Relaxed point defects in CdAlSbTe (R3m)

Each is one defect in a periodic cell, named by the atoms that it adds and removes. Nearby atoms may have rearranged, and its site needn't be the most stable one. Unless it was free, the lattice is the bulk crystal's, which may come from another functional.

Zn in place of one Cd atom (Al12Cd11Sb12Te12Zn, charge -2), loosely relaxed in r2SCAN+rVV10:
48
Lattice="-8.8809 2.5637 -7.3923 -2.2202 -8.9729 -7.3923 -11.1011 1.2818 7.3923" pbc="T T T"
Sb -11.127 -6.568 -12.141
Al -11.093 -3.946 -11.506
Te -11.084 -3.814 -8.697
Te -4.277 -7.868 -8.552
Te -15.572 -3.9 -8.524
Te -6.628 -3.872 -8.523
Te -8.9 0.359 -8.446
Cd -10.951 -1.27 -7.472
Cd -6.841 -1.244 -7.48
Cd -4.417 -5.273 -7.381
Cd -17.852 -5.138 -7.378
Cd -13.241 -5.097 -7.422
Cd -8.936 -5.123 -7.444
Cd -15.552 -1.308 -7.409
Sb -8.891 -5.137 -4.653
Sb -11.099 -1.314 -4.667
Sb -6.649 -1.291 -4.676
Sb -13.347 -5.174 -4.641
Sb -17.792 -5.149 -4.595
Sb -4.51 -5.145 -4.584
Sb -15.54 -1.302 -4.63
Sb -19.929 -1.24 -4.584
Sb -13.29 2.526 -4.588
Al -13.309 -2.597 -3.856
Al -15.574 -6.449 -3.782
Al -11.092 -6.414 -3.798
Al -6.696 -6.43 -3.785
Al -17.753 -2.572 -3.779
Al -8.859 -2.564 -3.839
Al -4.46 -2.585 -3.799
Al -11.052 1.224 -3.765
Al -15.531 1.27 -3.798
Al -6.715 1.261 -3.792
Te -11.197 -6.504 -1.174
Te -13.324 -2.575 -1.214
Te -8.894 -2.591 -1.189
Te -4.427 -2.597 -1.144
Te -15.571 1.241 -1.145
Te -6.611 1.239 -1.131
Te -11.106 1.25 -1.113
Cd -11.126 -3.921 0.018
Cd -13.352 -0.048 0.024
Cd -8.861 -0.039 0.015
Cd -4.345 -0.009 0.021
Zn -13.295 -5.8 0.651
Sb -13.316 -0.05 2.792
Sb -8.884 -0.019 2.786
Al -11.08 -1.282 3.743

Zn in place of one Cd atom (Al23Cd22Sb23Te23Zn), relaxed in r2SCAN+rVV10:
92
Lattice="0 2.5637 14.7846 13.3213 -2.5637 7.3923 11.1011 11.5366 0" pbc="T T T"
Sb 11.103 11.539 2.608
Sb 4.45 0.002 2.783
Sb 6.665 3.846 2.78
Sb 8.88 7.69 2.769
Sb 13.323 7.694 2.773
Al 13.301 10.268 3.535
Al 4.44 2.566 3.585
Al 8.884 2.56 3.581
Al 6.659 6.409 3.583
Al 11.099 6.413 3.58
Te 8.896 2.549 6.23
Te 4.441 2.569 6.236
Te 13.32 2.558 6.227
Te 6.659 6.404 6.236
Te 11.102 6.42 6.232
Te 15.54 6.408 6.228
Te 8.899 10.266 6.188
Te 13.309 10.267 6.193
Te 17.784 10.255 6.235
Te 11.215 -1.349 6.28
Cd 11.106 1.246 7.39
Cd 15.523 1.247 7.401
Cd 2.212 1.281 7.398
Cd 6.662 1.284 7.403
Cd 4.433 5.128 7.423
Cd 8.884 5.12 7.399
Cd 13.317 5.122 7.396
Cd 17.759 5.115 7.392
Cd 11.1 8.989 7.404
Cd 15.533 8.982 7.38
Cd 20.012 8.978 7.386
Sb 2.219 1.283 10.175
Sb 6.665 1.282 10.175
Sb 11.1 1.285 10.163
Sb 15.543 1.287 10.172
Sb 4.431 5.119 10.205
Sb 8.878 5.129 10.172
Sb 13.319 5.13 10.169
Sb 17.764 5.128 10.165
Sb 11.1 8.994 10.188
Sb 15.54 8.976 10.157
Sb 19.981 8.976 10.16
Al 13.318 -0.023 10.927
Al 22.22 7.702 10.921
Al 8.883 -0.003 10.972
Al 2.204 3.833 11.015
Al 6.659 3.842 10.985
Al 11.097 3.844 10.974
Al 15.539 3.85 10.975
Al 8.879 7.694 10.971
Al 13.317 7.694 10.969
Al 17.76 7.691 10.964
Al 15.54 11.536 10.972
Al 11.099 11.557 11.011
Te 8.888 0.001 13.622
Te 13.322 -0.018 13.583
Te 6.653 3.847 13.637
Te 11.103 3.844 13.626
Te 15.54 3.851 13.626
Te 8.889 7.715 13.62
Te 13.311 7.716 13.618
Te 17.764 7.692 13.615
Te 15.542 11.541 13.62
Te 2.121 3.781 13.679
Te 11.102 11.664 13.675
Zn 0.006 2.564 14.745
Cd 13.322 2.542 14.786
Cd 4.419 2.567 14.798
Cd 8.883 2.56 14.807
Cd 6.664 6.42 14.79
Cd 11.099 6.411 14.788
Cd 15.534 6.42 14.788
Cd 19.998 6.418 14.776
Cd 22.211 10.249 14.786
Cd 8.898 10.282 14.78
Cd 13.3 10.28 14.785
Cd 17.763 10.255 14.786
Sb 8.902 2.554 17.588
Sb 13.325 2.556 17.564
Sb 11.104 6.412 17.562
Sb 15.539 6.412 17.562
Sb 19.982 6.41 17.554
Sb 17.761 10.257 17.559
Sb 22.205 10.252 17.56
Al 6.667 1.279 18.37
Al 11.121 1.265 18.401
Al 13.319 5.122 18.363
Al 17.756 5.127 18.367
Al 15.538 8.974 18.364
Al 19.979 8.971 18.36
Te 17.746 5.108 21.014
Te 19.977 8.97 21.007
